Relaxed crystal structures

SrNb2V2O11 (R-3m), relaxed in r2SCAN:
{"group": "R-3m", "cell": {"a": 5.548, "c": 26.992}, "sites": [["Sr", "3a", 0, 0, 0], ["Nb", "6c", 0, 0, 0.1289], ["V", "6c", 0, 0, 0.3929], ["O", "6c", 0, 0, 0.3325], ["O", "9d", 0.5, 0, 0.5], ["O", "18h", 0.1607, 0.8393, 0.0787]]}

Rb2NaVO4 (Cmc21), relaxed in r2SCAN:
{"group": "Cmc2_1", "cell": {"a": 5.974, "b": 12.928, "c": 7.821}, "sites": [["Rb", "4a", 0, 0.0905, 0.675], ["Rb", "4a", 0, 0.437, 0.8343], ["Na", "4a", 0, 0.2965, 0.403], ["V", "4a", 0, 0.1618, 0.1096], ["O", "4a", 0, 0.295, 0.1045], ["O", "4a", 0, 0.1259, 0.3205], ["O", "8b", 0.2307, 0.1086, 0.0133]]}

Rb2LiVO4 (Fddd), relaxed in r2SCAN:
{"group": "Fddd", "origin": 1, "cell": {"a": 4.825, "b": 11.713, "c": 20.168}, "sites": [["V", "8a", 0, 0, 0], ["Li", "8b", 0, 0, 0.5], ["Rb", "16g", 0, 0, 0.3278], ["O", "32h", 0.2203, 0.0832, 0.046]]}

Rb2LiVO4 (I-4), relaxed in r2SCAN:
{"group": "I-4", "cell": {"a": 5.812, "c": 7.716}, "sites": [["V", "2a", 0, 0, 0], ["Rb", "2b", 0, 0, 0.5], ["Li", "2c", 0, 0.5, 0.25], ["Rb", "2d", 0, 0.5, 0.75], ["O", "8g", 0.0982, 0.2231, 0.1253]]}

Rb2NaVO4 (P-421m), relaxed in r2SCAN:
{"group": "P-42_1m", "cell": {"a": 5.825, "c": 9.073}, "sites": [["Na", "2a", 0, 0, 0], ["Rb", "2b", 0, 0, 0.5], ["V", "2c", 0, 0.5, 0.205], ["Rb", "2c", 0, 0.5, 0.8103], ["O", "4e", 0.1701, 0.6701, 0.0941], ["O", "4e", 0.3287, 0.8287, 0.6878]]}

Rb2NaVO4 (I-4), relaxed in r2SCAN:
{"group": "I-4", "cell": {"a": 6.203, "c": 7.503}, "sites": [["V", "2a", 0, 0, 0], ["Rb", "2b", 0, 0, 0.5], ["Na", "2c", 0, 0.5, 0.25], ["Rb", "2d", 0, 0.5, 0.75], ["O", "8g", 0.1248, 0.1915, 0.1292]]}
